Relaxed point defects in GaBO3 (R-3c)

Each is one defect in a periodic cell, named by the atoms that it adds and removes. Nearby atoms may have rearranged, and its site needn't be the most stable one. Unless it was free, the lattice is the bulk crystal's, which may come from another functional.

O in place of one B atom (B21Ga22O67, charge -5), loosely relaxed in r2SCAN:
110
Lattice="-2.2861 -1.3199 9.4656 -9.1444 2.6398 -4.7328 2.2861 -9.2391 -4.7328" pbc="T T T"
Ga -6.859 -6.596 -9.458
Ga -6.785 -4.075 -7.034
O -5.215 -5.831 -6.723
O -2.833 -7.833 -5.996
O -7.818 -2.483 -6.015
B -2.218 -6.621 -5.908
O -5.228 -3.67 -5.876
O -7.417 -4.825 -5.402
O -5.055 -7.358 -5.097
Ga -4.708 -5.462 -4.883
Ga -6.863 -1.314 -4.762
B -7 -4.145 -3.993
B -4.66 -7.813 -3.804
O -6.276 -2.849 -3.74
O -1.387 -7.924 -3.554
O -3.677 -3.966 -3.56
B -2.316 -3.957 -3.551
O -8.497 -1.208 -3.597
O -3.91 -1.221 -3.577
O -5.972 -0.038 -3.566
O -8.483 1.183 -3.561
O 0.686 -9.095 -3.52
B -0.014 -7.917 -3.532
O 0.667 -6.726 -3.5
O -6.127 -5.194 -3.507
O -1.59 -5.132 -3.528
O -8.35 -3.998 -3.48
O -3.871 -6.675 -3.352
Ga -4.708 -2.726 -2.494
Ga -6.844 -6.598 -2.38
Ga -9.122 -2.667 -2.363
Ga -2.322 -6.6 -2.35
Ga -6.988 1.479 -2.204
O -7.78 -5.277 -1.264
O -5.488 -1.383 -1.251
O -7.591 -0.259 -1.321
O -0.901 -9.192 -1.18
O -0.725 -6.42 -1.206
B -4.587 -5.282 -1.16
B -0.026 -5.225 -1.224
O -5.278 -4.092 -1.166
O -0.749 -4.045 -1.209
O -7.537 -2.598 -1.179
O -3.01 -2.527 -1.196
B -6.872 -1.397 -1.236
B -2.315 -1.35 -1.191
O -0.937 -1.324 -1.191
O -2.986 -0.148 -1.185
O -9.9 1.372 -1.185
O -2.987 -8.044 -1.137
O -5.287 -6.447 -1.104
O -3.21 -5.266 -1.132
Ga -9.11 0.203 -0.054
Ga -4.644 -7.921 0.012
Ga 0.003 -7.911 0.001
Ga -6.881 -4.061 0.036
Ga -2.317 -3.949 0.002
Ga -4.604 -0.027 -0.022
O -8.34 -6.436 0.861
O -6.193 -7.869 1.083
O -1.4 -2.65 1.139
O -8.467 -1.427 1.13
O -6.189 0.139 1.069
O 0.65 -9.378 1.193
O -1.64 -7.8 1.179
O -3.692 -6.616 1.212
B -2.319 -6.606 1.188
O -1.634 -5.418 1.179
O -8.465 -3.815 1.193
O -3.907 -3.841 1.194
B -9.139 -2.619 1.156
O -5.95 -2.632 1.167
B -4.577 -2.635 1.186
B -0.019 -2.648 1.174
O -3.872 -1.453 1.185
O -6.225 -5.441 1.299
B -7.005 -6.71 1.469
O -8.3 1.178 1.489
Ga -2.309 -9.254 2.345
Ga -6.872 -1.218 2.285
Ga -4.626 -5.302 2.386
Ga -2.186 -1.328 2.439
O -0.719 -9.136 3.486
B -0.006 -7.953 3.538
B -2.289 -3.997 3.534
O -0.927 -4.021 3.5
O -5.451 -3.895 3.543
B -6.833 -3.846 3.534
O -3.002 -2.816 3.547
O -7.512 -2.655 3.49
O -9.844 -1.179 3.519
O -5.235 -1.171 3.52
B -9.152 0.018 3.543
O -9.87 1.181 3.55
O -3.124 -7.929 3.565
O -0.695 -6.757 3.594
O -5.166 -6.746 3.617
O -2.999 -5.184 3.554
O -7.773 -0.033 3.601
B -4.567 0.025 3.56
Ga -4.571 -2.632 4.72
Ga -2.277 -6.605 4.764
O -1.382 -5.254 5.879
O -3.901 -4.083 5.911
O -1.644 -2.526 5.929
B -6.901 -1.344 5.898
O -3.69 -1.322 5.886
B -2.299 -1.328 5.903
O -6.17 -0.167 5.89
Ga -2.291 -3.946 7.084

O in place of one B atom (B21Ga22O67, charge -2, atomic moments summing to 0.9 μB), loosely relaxed in r2SCAN:
110
Lattice="-2.2861 -1.3199 9.4656 -9.1444 2.6398 -4.7328 2.2861 -9.2391 -4.7328" pbc="T T T"
Ga -6.911 -3.98 -7.128
O -6.481 -6.287 -6.062
O -2.925 -7.809 -5.875
B -2.259 -6.609 -5.911
O -5.308 -3.869 -5.918
O -7.816 -2.611 -5.899
O -5.161 -6.671 -5.845
Ga 2.256 -9.236 -4.701
Ga -4.524 -5.268 -4.671
Ga -6.879 -1.333 -4.742
O 0.778 -6.689 -3.717
O -6.158 -5.151 -3.566
O -8.228 -3.981 -3.599
B -6.855 -3.967 -3.572
O -6.168 -2.771 -3.554
O -3.879 -1.21 -3.558
O -5.934 -0.021 -3.56
O -8.434 1.168 -3.554
B -4.552 -7.915 -3.533
O -3.854 -6.725 -3.492
O -1.592 -5.147 -3.531
B -2.273 -3.96 -3.534
O -3.656 -3.949 -3.527
O -8.448 -1.209 -3.535
B -9.143 -0.01 -3.54
O -1.289 -7.898 -3.35
B 0.186 -7.893 -3.139
Ga -6.872 -6.612 -2.413
Ga -6.836 1.269 -2.397
Ga -2.275 -6.603 -2.329
Ga -4.584 -2.621 -2.341
O 0.846 -7.791 -1.769
O -3.011 -8.074 -1.151
O -5.279 -6.466 -1.183
B -9.132 -5.29 -1.217
O -7.751 -5.277 -1.209
B -4.595 -5.274 -1.177
O -3.225 -5.261 -1.17
O -5.279 -4.08 -1.182
O -0.701 -4.005 -1.181
O -7.529 -2.514 -1.186
O -2.982 -2.504 -1.173
B -6.829 -1.32 -1.171
O -5.456 -1.315 -1.166
B -2.283 -1.314 -1.178
O -0.912 -1.315 -1.194
O -7.524 -0.139 -1.189
O -2.978 -0.126 -1.202
B -0.052 -5.22 -1.144
O -0.859 -6.315 -1.039
Ga -0.028 -7.94 -0.093
Ga -4.576 -7.92 -0.006
Ga -6.869 -3.956 -0.003
Ga -2.293 -3.956 0.01
Ga -9.161 0.042 -0.041
Ga -4.453 0.075 0.102
O 0.682 -9.356 1.144
O -8.209 -6.582 1.127
O -1.607 0.061 1.098
O -6.15 -7.798 1.165
O -1.599 -7.79 1.174
B -6.846 -6.604 1.161
O -3.666 -6.603 1.176
B -2.286 -6.601 1.189
O -6.16 -5.407 1.185
O -1.626 -5.394 1.235
O -8.441 -3.81 1.181
O -3.897 -3.832 1.183
O -1.368 -2.666 1.155
B -9.146 -2.626 1.174
O -5.948 -2.637 1.188
B -4.568 -2.627 1.196
O -8.456 -1.429 1.168
O -3.869 -1.447 1.212
O -6.142 0.134 1.191
O -8.209 1.318 1.199
Ga -6.88 -1.324 2.347
Ga -2.263 -9.245 2.365
Ga -4.567 -5.291 2.37
Ga 0.002 -5.293 2.364
Ga -2.191 -1.297 2.395
O -0.655 -9.127 3.486
O -3.176 -7.93 3.524
O -0.666 -6.734 3.509
B -6.902 -3.991 3.539
O -5.524 -3.997 3.549
O -7.577 -2.792 3.542
O -3.021 -2.838 3.546
B -9.151 0.007 3.549
O -7.774 -0.006 3.548
O -9.834 1.196 3.549
O -5.221 -6.726 3.565
O -2.993 -5.199 3.567
B -2.299 -4.003 3.557
O -0.925 -4.03 3.556
O -0.82 -1.39 3.595
O -9.829 -1.19 3.552
O -5.331 -1.23 3.553
O -3.278 -0.089 3.617
B -4.628 -0.043 3.571
Ga -2.276 -6.637 4.726
Ga -4.57 -2.661 4.713
O -1.375 -5.271 5.918
O -3.888 -4.083 5.917
B -6.841 -1.334 5.912
O -3.667 -1.336 5.907
B -2.284 -1.318 5.886
O -6.165 -0.14 5.919
O -1.598 -2.51 5.959
Ga -2.28 -3.936 7.092

O in place of one B atom (B21Ga22O67, charge -4, atomic moments summing to 0.9 μB), loosely relaxed in r2SCAN:
110
Lattice="-2.2861 -1.3199 9.4656 -9.1444 2.6398 -4.7328 2.2861 -9.2391 -4.7328" pbc="T T T"
Ga -6.862 -6.586 -9.446
Ga -6.838 -3.999 -7.043
O -5.122 -5.939 -6.687
O -2.904 -7.813 -5.96
O -7.822 -2.484 -6.026
B -2.243 -6.613 -5.898
O -5.231 -3.699 -5.915
O -7.394 -4.827 -5.413
O -5.119 -7.355 -5.045
Ga -4.685 -5.395 -4.838
Ga -6.866 -1.312 -4.764
B -6.986 -4.144 -3.995
B -4.609 -7.823 -3.774
O -6.266 -2.848 -3.757
O -1.389 -7.926 -3.552
O -3.681 -3.975 -3.577
B -2.314 -3.958 -3.556
O -8.499 -1.212 -3.594
O -3.919 -1.213 -3.573
O -5.978 -0.018 -3.56
O -8.485 1.175 -3.575
O 0.68 -9.097 -3.518
B -0.017 -7.917 -3.534
O 0.662 -6.721 -3.511
O -6.112 -5.184 -3.493
O -1.588 -5.131 -3.53
O -8.328 -4.01 -3.471
O -3.848 -6.671 -3.374
Ga -4.707 -2.724 -2.489
Ga -6.856 -6.572 -2.374
Ga -9.117 -2.677 -2.369
Ga -2.303 -6.593 -2.343
Ga -6.968 1.409 -2.283
O -5.483 -1.38 -1.252
O -7.579 -0.249 -1.318
O -0.904 -9.195 -1.18
O -0.716 -6.426 -1.204
O -7.788 -5.287 -1.208
B -4.59 -5.276 -1.167
B -0.033 -5.226 -1.223
O -5.283 -4.087 -1.16
O -0.753 -4.048 -1.206
O -7.534 -2.592 -1.175
O -3.022 -2.522 -1.205
B -6.865 -1.397 -1.237
B -2.323 -1.347 -1.194
O -0.945 -1.316 -1.187
O -2.996 -0.144 -1.191
O -9.878 1.388 -1.175
O -2.983 -8.042 -1.145
O -5.281 -6.449 -1.134
O -3.214 -5.264 -1.138
Ga -9.167 0.111 -0.088
Ga -4.628 -7.914 -0.007
Ga 0.023 -7.917 0.002
Ga -2.324 -3.948 -0.002
Ga -4.591 -0.032 -0.015
Ga -6.876 -4.065 0.052
O -6.189 -7.879 1.035
O -8.335 -6.466 0.971
O -1.406 -2.653 1.141
B -9.156 -2.611 1.147
O -8.481 -1.418 1.114
O -6.175 0.142 1.077
O 0.656 -9.376 1.206
O -1.63 -7.8 1.177
O -3.683 -6.614 1.205
B -2.309 -6.604 1.186
O -1.625 -5.414 1.18
O -8.478 -3.806 1.189
O -3.905 -3.839 1.195
B -0.028 -2.654 1.168
O -5.951 -2.633 1.17
B -4.575 -2.634 1.189
O -3.868 -1.455 1.191
O -6.21 -5.464 1.305
O -8.287 1.201 1.425
B -6.965 -6.733 1.484
Ga -2.303 -9.252 2.346
Ga -6.873 -1.234 2.283
Ga -4.622 -5.298 2.383
Ga -2.17 -1.32 2.449
O -0.721 -9.128 3.512
B -0.016 -7.943 3.549
O -2.999 -5.179 3.545
B -2.295 -3.993 3.531
O -0.929 -4.021 3.505
B -6.841 -3.861 3.526
O -5.462 -3.899 3.547
O -3 -2.811 3.548
O -7.521 -2.666 3.49
O -9.846 -1.172 3.528
O -5.245 -1.172 3.521
B -9.159 0.023 3.536
O -7.778 -0.01 3.542
O -9.87 1.192 3.532
O -3.152 -7.942 3.561
O -0.705 -6.751 3.583
O -5.164 -6.726 3.637
B -4.569 0.021 3.558
Ga -4.578 -2.63 4.722
Ga -2.29 -6.602 4.751
O -1.395 -5.247 5.872
O -3.908 -4.082 5.91
O -1.638 -2.529 5.932
B -6.9 -1.335 5.902
O -3.683 -1.321 5.89
B -2.293 -1.327 5.908
O -6.179 -0.157 5.899
Ga -2.301 -3.945 7.092

Ga in place of one O atom (B22Ga23O65, charge +1), loosely relaxed in r2SCAN:
110
Lattice="-2.2861 -1.3199 9.4656 -9.1444 2.6398 -4.7328 2.2861 -9.2391 -4.7328" pbc="T T T"
Ga -6.831 -4 -7.113
Ga -4.878 -7.463 -5.851
O -7.493 -5.415 -5.864
O -5.26 -3.873 -5.891
O -7.773 -2.676 -5.933
B -2.275 -6.577 -5.791
B -6.868 -6.599 -5.748
O -2.952 -7.738 -5.565
Ga -6.865 -1.407 -4.825
Ga -4.621 -5.218 -4.592
O -8.598 1.143 -3.913
O -5.887 -0.104 -3.801
O 0.704 -9.122 -3.53
O -1.346 -7.928 -3.456
B 0.019 -7.925 -3.5
O 0.712 -6.737 -3.527
O -1.616 -5.165 -3.549
O -6.203 -5.125 -3.463
B -2.294 -3.966 -3.534
O -8.259 -3.939 -3.527
B -6.886 -3.935 -3.503
O -3.673 -3.945 -3.511
O -6.178 -2.76 -3.549
O -8.437 -1.169 -3.532
O -3.839 -1.209 -3.534
B -4.566 -7.938 -3.35
O -3.901 -6.728 -3.39
Ga -6.876 1.338 -3.231
Ga -6.874 -6.586 -2.329
Ga -2.259 -6.594 -2.331
Ga -9.149 -2.61 -2.345
Ga -4.606 -2.598 -2.332
O -0.967 -1.313 -1.264
O -0.875 -9.26 -1.153
O -0.686 -6.484 -1.154
O -5.252 -6.42 -1.21
O -3.191 -5.261 -1.166
B -0.006 -5.292 -1.171
B -4.571 -5.236 -1.187
O -0.687 -4.094 -1.156
O -5.262 -4.045 -1.168
O -7.544 -2.494 -1.175
O -3.016 -2.507 -1.169
B -2.333 -1.315 -1.206
O -5.503 -1.238 -1.182
O -3.005 -0.111 -1.155
O -9.763 1.435 -1.16
O -2.916 -8.055 -1.14
O -7.782 -5.281 -1.147
B -6.874 -1.288 -1.078
O -7.591 -0.147 -0.855
Ga -4.486 -7.865 -0.085
Ga -0.024 -7.912 0.05
Ga -2.326 -3.972 0.009
Ga -6.865 -3.924 0
Ga -9.212 -0.092 0.125
Ga -4.546 -0.015 0.106
O -6.118 -7.658 0.837
B -6.848 -6.528 1.071
B -0.071 -2.684 1.07
O 0.69 -9.364 1.179
O -1.607 -7.787 1.216
O -8.213 -6.662 1.208
O -3.66 -6.592 1.194
B -2.283 -6.586 1.214
O -1.594 -5.399 1.201
O -6.189 -5.339 1.193
O -8.469 -3.873 1.188
O -3.9 -3.841 1.202
B -9.161 -2.687 1.22
O -1.433 -2.682 1.196
O -5.951 -2.62 1.183
B -4.576 -2.648 1.205
O -8.472 -1.504 1.249
O -3.877 -1.459 1.223
O -6.144 0.127 1.335
O -8.232 1.309 1.27
Ga -2.332 -9.23 2.375
Ga -4.575 -5.297 2.37
Ga -6.852 -1.352 2.4
Ga -2.272 -1.328 2.378
B -9.15 -0.009 3.44
O -0.715 -9.081 3.531
O -5.324 -6.755 3.537
B -6.838 -4.005 3.542
O -7.529 -2.823 3.512
O -9.818 -1.216 3.47
O -7.772 0.008 3.51
O -9.872 1.169 3.464
O -3.193 -7.895 3.577
B -0.012 -7.892 3.557
O -0.693 -6.704 3.561
O -2.989 -5.161 3.559
O -5.466 -3.994 3.562
B -2.299 -3.973 3.552
O -0.923 -3.966 3.573
O -2.971 -2.77 3.556
O -5.253 -1.203 3.602
B -4.539 -0.027 3.584
Ga -4.55 -2.661 4.737
Ga -2.279 -6.597 4.75
B -6.813 -1.352 5.85
O -1.394 -5.302 5.93
O -3.886 -4.103 5.919
O -1.646 -2.515 5.916
O -3.684 -1.295 5.919
B -2.312 -1.303 5.921
O -6.231 -0.113 5.959
Ga -2.314 -3.976 7.105
Ga -2.379 -1.284 9.355

Ga in place of one O atom (B22Ga23O65, charge +3), loosely relaxed in r2SCAN:
110
Lattice="-2.2861 -1.3199 9.4656 -9.1444 2.6398 -4.7328 2.2861 -9.2391 -4.7328" pbc="T T T"
Ga -6.87 -3.951 -7.151
O -3.162 -7.747 -5.931
B -7.028 -6.621 -5.904
B -2.375 -6.557 -5.917
O -7.524 -5.405 -5.921
O -3.076 -5.376 -5.88
O -5.275 -3.82 -5.926
O -7.768 -2.662 -5.947
Ga -5.056 -7.356 -5.371
Ga -6.876 -1.391 -4.813
Ga -4.536 -4.979 -4.603
O -5.872 -0.113 -3.704
O -1.391 -7.913 -3.561
B -0.009 -7.923 -3.555
O 0.677 -6.73 -3.565
O -6.151 -2.765 -3.559
O -8.43 -1.179 -3.552
O -8.492 1.197 -3.61
O 0.681 -9.117 -3.542
O -3.886 -6.755 -3.522
O -6.158 -5.138 -3.546
O -1.6 -5.146 -3.542
O -8.233 -3.954 -3.547
B -6.862 -3.941 -3.54
O -3.612 -3.884 -3.451
B -2.228 -3.926 -3.501
O -3.816 -1.216 -3.549
B -4.512 -7.98 -3.309
Ga -6.772 1.234 -2.94
Ga -2.234 -6.577 -2.334
Ga -6.896 -6.549 -2.318
Ga -4.581 -2.587 -2.311
O -0.893 -9.238 -1.184
O -2.954 -8.04 -1.196
O -5.264 -6.456 -1.216
O -0.679 -6.481 -1.17
O -7.792 -5.251 -1.164
B -4.575 -5.256 -1.191
O -3.199 -5.275 -1.186
B -0.002 -5.283 -1.186
O -5.272 -4.065 -1.185
O -0.685 -4.091 -1.175
O -2.984 -2.493 -1.164
O -7.558 -2.439 -1.191
B -6.868 -1.26 -1.164
B -2.297 -1.303 -1.181
O -0.922 -1.302 -1.185
O -5.499 -1.235 -1.184
O -2.996 -0.105 -1.179
O -9.863 1.408 -1.181
O -7.585 -0.035 -1.144
Ga -4.511 -7.881 -0.046
Ga -0.05 -7.908 0.045
Ga -2.296 -3.966 -0.003
Ga -6.867 -3.927 -0.013
Ga -9.271 -0.151 0.048
Ga -4.532 -0.021 0.041
O -6.131 -7.746 1.104
O -8.182 1.312 1.137
O 0.713 -9.35 1.177
O -1.622 -7.784 1.2
O -8.232 -6.645 1.234
B -6.864 -6.563 1.163
O -3.68 -6.588 1.186
B -2.3 -6.582 1.196
O -6.182 -5.384 1.172
O -1.601 -5.4 1.18
O -8.461 -3.845 1.166
O -3.889 -3.834 1.174
B -9.158 -2.66 1.184
B -4.584 -2.653 1.174
B -0.023 -2.663 1.154
O -5.959 -2.641 1.172
O -1.387 -2.647 1.178
O -8.457 -1.466 1.188
O -3.896 -1.458 1.183
O -6.131 0.092 1.27
Ga -4.58 -5.254 2.342
Ga -2.335 -1.34 2.329
Ga -2.31 -9.226 2.367
Ga -0.007 -5.278 2.35
Ga -6.842 -1.362 2.391
O -0.712 -9.085 3.543
O -3.304 -7.928 3.54
O -0.719 -6.706 3.542
O -3.01 -5.17 3.538
B -2.321 -3.983 3.524
O -0.939 -3.984 3.529
B -6.848 -3.949 3.516
O -7.547 -2.774 3.516
O -2.98 -2.775 3.537
O -9.821 -1.181 3.538
B -9.142 0.016 3.495
O -7.76 0.038 3.494
O -9.839 1.207 3.529
B -0.028 -7.889 3.553
O -5.479 -3.967 3.553
O -5.254 -1.194 3.574
B -4.556 -0.008 3.553
Ga -0.049 -10.522 4.685
Ga -2.306 -6.595 4.726
Ga -4.531 -2.638 4.733
B -6.772 -1.36 5.846
O -1.384 -5.278 5.914
O -3.831 -4.069 5.925
O -1.607 -2.497 5.938
O -3.658 -1.291 5.922
B -2.289 -1.294 5.928
O -6.196 -0.123 5.917
Ga -2.284 -3.957 7.128

Ga in place of one O atom (B22Ga23O65, charge -1), loosely relaxed in r2SCAN:
110
Lattice="-2.2861 -1.3199 9.4656 -9.1444 2.6398 -4.7328 2.2861 -9.2391 -4.7328" pbc="T T T"
Ga -6.879 -3.956 -7.096
O -7.824 -5.369 -5.976
O -5.337 -3.774 -5.999
B -7.194 -6.59 -5.925
Ga -5.296 -6.579 -5.912
B -2.168 -6.608 -5.91
O -7.8 -2.625 -5.923
O -2.802 -7.801 -5.786
Ga -6.868 -1.349 -4.779
Ga -4.5 -5.235 -4.407
O -8.5 1.13 -3.767
O -5.903 -0.042 -3.656
O 0.695 -9.137 -3.581
O -8.465 -1.202 -3.565
B -4.522 -7.945 -3.468
O -1.334 -7.934 -3.473
B 0.03 -7.931 -3.529
O 0.712 -6.73 -3.548
O -1.589 -5.153 -3.537
O -8.275 -3.92 -3.537
B -6.901 -3.916 -3.475
B -2.236 -3.947 -3.505
O -6.176 -2.741 -3.55
O -3.854 -1.204 -3.541
O -3.617 -3.906 -3.441
O -3.813 -6.796 -3.288
O -6.221 -5.077 -3.345
Ga -6.793 1.271 -2.675
Ga -6.861 -6.594 -2.361
Ga -2.233 -6.62 -2.303
Ga -4.596 -2.59 -2.317
O -0.955 -9.271 -1.165
O -5.261 -6.424 -1.198
B -9.139 -5.28 -1.163
B -4.569 -5.246 -1.161
B -0.026 -5.246 -1.168
O -0.7 -4.051 -1.183
O -7.54 -2.553 -1.192
O -2.978 -2.511 -1.171
O -5.506 -1.295 -1.178
B -2.274 -1.332 -1.199
O -0.905 -1.323 -1.233
O -2.955 -0.146 -1.187
O -2.96 -8.073 -1.123
O -0.735 -6.42 -1.13
O -7.77 -5.301 -1.13
O -3.193 -5.264 -1.147
O -5.24 -4.042 -1.135
B -6.892 -1.332 -1.143
O -7.61 -0.19 -1.12
Ga -4.53 -7.882 -0.058
Ga -0.076 -7.896 0.046
Ga -6.869 -3.96 0.004
Ga -2.31 -3.966 0.005
Ga -9.164 0.004 -0.024
Ga -4.551 0.016 0.022
O -6.128 -7.738 0.901
B -6.821 -6.579 1.086
O -3.646 -6.588 1.148
B -0.043 -2.668 1.101
O -8.188 1.363 1.115
O 0.677 -9.351 1.199
O -1.601 -7.787 1.214
O -8.201 -6.64 1.221
B -2.287 -6.589 1.201
O -6.165 -5.376 1.165
O -1.603 -5.397 1.207
O -8.473 -3.828 1.165
O -3.898 -3.836 1.202
B -4.599 -2.658 1.183
O -1.42 -2.669 1.17
B -9.152 -2.638 1.171
O -5.969 -2.649 1.186
O -3.912 -1.461 1.17
O -8.471 -1.447 1.174
O -6.152 0.089 1.212
Ga -2.368 -1.35 2.335
Ga -2.273 -9.264 2.381
Ga -4.569 -5.295 2.365
Ga -0.01 -5.26 2.382
Ga -6.876 -1.331 2.353
O -5.09 -6.738 3.431
B -6.896 -3.956 3.502
B -2.304 -3.972 3.549
O -0.93 -3.957 3.544
O -3.031 -2.806 3.533
O -7.549 -2.738 3.537
O -9.806 -1.201 3.495
B -9.134 0.003 3.484
O -7.761 0.023 3.477
O -9.847 1.179 3.466
O -0.669 -9.12 3.555
O -3.063 -7.933 3.56
O -0.669 -6.723 3.557
O -2.965 -5.166 3.56
O -5.513 -3.989 3.563
O -5.292 -1.225 3.559
O -0.939 -1.224 3.587
B -4.598 -0.04 3.58
Ga -2.267 -6.601 4.726
Ga -4.58 -2.672 4.718
O -1.385 -5.279 5.911
O -3.846 -4.08 5.915
O -1.594 -2.504 5.894
B -6.809 -1.331 5.878
O -3.662 -1.322 5.903
B -2.285 -1.312 5.9
O -6.164 -0.127 5.919
Ga -2.265 -3.943 7.088
Ga -2.289 -1.325 9.435

Ga in place of one O atom (B22Ga23O65, charge -3), loosely relaxed in r2SCAN:
110
Lattice="-2.2861 -1.3199 9.4656 -9.1444 2.6398 -4.7328 2.2861 -9.2391 -4.7328" pbc="T T T"
Ga -6.854 -4.011 -7.068
O -7.714 -5.425 -5.956
O -5.322 -3.715 -5.98
O -2.7 -7.803 -5.878
B -2.124 -6.594 -5.923
O -7.792 -2.644 -5.928
B -7.093 -6.672 -5.832
Ga -5.23 -7.004 -5.535
Ga -6.855 -1.345 -4.785
Ga -4.494 -5.175 -4.572
B -4.625 -7.839 -3.769
O -8.522 1.112 -3.77
O 0.682 -9.131 -3.601
O -6.185 -2.751 -3.558
O -8.485 -1.23 -3.611
O -5.926 -0.045 -3.614
O -1.344 -7.933 -3.494
B 0.018 -7.928 -3.542
O 0.715 -6.737 -3.534
O -1.574 -5.143 -3.533
O -8.285 -3.926 -3.543
B -6.908 -3.936 -3.463
O -3.613 -3.896 -3.455
B -2.238 -3.947 -3.505
O -3.87 -1.204 -3.546
O -6.232 -5.083 -3.312
O -3.867 -6.731 -3.208
Ga -6.861 1.327 -2.667
Ga -6.83 -6.619 -2.329
Ga -2.288 -6.64 -2.319
Ga -9.15 -2.614 -2.333
Ga -4.596 -2.616 -2.334
O -0.942 -9.255 -1.172
O -0.725 -6.445 -1.159
B -9.137 -5.291 -1.162
B -0.019 -5.266 -1.185
O -0.693 -4.07 -1.2
O -7.515 -2.658 -1.203
O -2.976 -2.52 -1.177
B -6.897 -1.416 -1.175
O -5.509 -1.336 -1.191
B -2.279 -1.339 -1.202
O -0.91 -1.329 -1.234
O -7.69 -0.356 -1.235
O -2.96 -0.159 -1.191
O -2.955 -8.079 -1.088
O -5.27 -6.41 -1.092
O -7.773 -5.33 -1.118
B -4.556 -5.255 -1.141
O -3.179 -5.262 -1.116
O -5.225 -4.052 -1.123
Ga -4.544 -7.889 -0.041
Ga -0.034 -7.91 0.024
Ga -6.859 -4 0.031
Ga -2.303 -3.974 0
Ga -4.621 0.025 0.01
Ga -9.075 0.1 0.024
O -6.124 -7.733 0.993
B -0.051 -2.691 1.09
O -6.173 0.117 1.141
O 0.669 -9.362 1.192
O -1.582 -7.796 1.208
O -8.217 -6.634 1.214
B -6.838 -6.589 1.162
O -3.631 -6.599 1.169
B -2.271 -6.603 1.201
O -6.176 -5.382 1.225
O -1.595 -5.406 1.208
O -8.472 -3.851 1.178
O -3.898 -3.835 1.208
B -9.133 -2.65 1.175
B -4.606 -2.655 1.182
O -1.428 -2.688 1.15
O -5.97 -2.649 1.191
O -8.455 -1.468 1.16
O -3.915 -1.462 1.157
O -8.308 1.167 1.524
Ga -2.375 -1.343 2.314
Ga -6.871 -1.225 2.326
Ga -2.284 -9.27 2.381
Ga -4.55 -5.287 2.375
O -0.676 -9.127 3.547
O -5.054 -6.723 3.453
B -6.883 -3.899 3.493
O -3.03 -2.801 3.536
O -7.533 -2.688 3.522
O -0.939 -1.256 3.502
O -9.801 -1.203 3.478
B -9.128 0.01 3.523
O -3.017 -7.902 3.558
O -0.661 -6.73 3.566
O -2.955 -5.154 3.572
O -5.501 -3.962 3.562
B -2.286 -3.959 3.562
O -0.923 -3.956 3.556
O -5.27 -1.221 3.55
O -7.758 -0.028 3.638
B -4.588 -0.031 3.592
O -9.864 1.172 3.567
Ga -2.255 -6.59 4.749
Ga -4.581 -2.664 4.722
O -1.37 -5.284 5.919
O -3.844 -4.077 5.918
O -1.616 -2.513 5.885
B -6.835 -1.329 5.892
O -3.672 -1.323 5.902
B -2.291 -1.319 5.899
O -6.157 -0.14 5.915
Ga -2.256 -3.941 7.082
Ga -2.295 -1.323 9.449
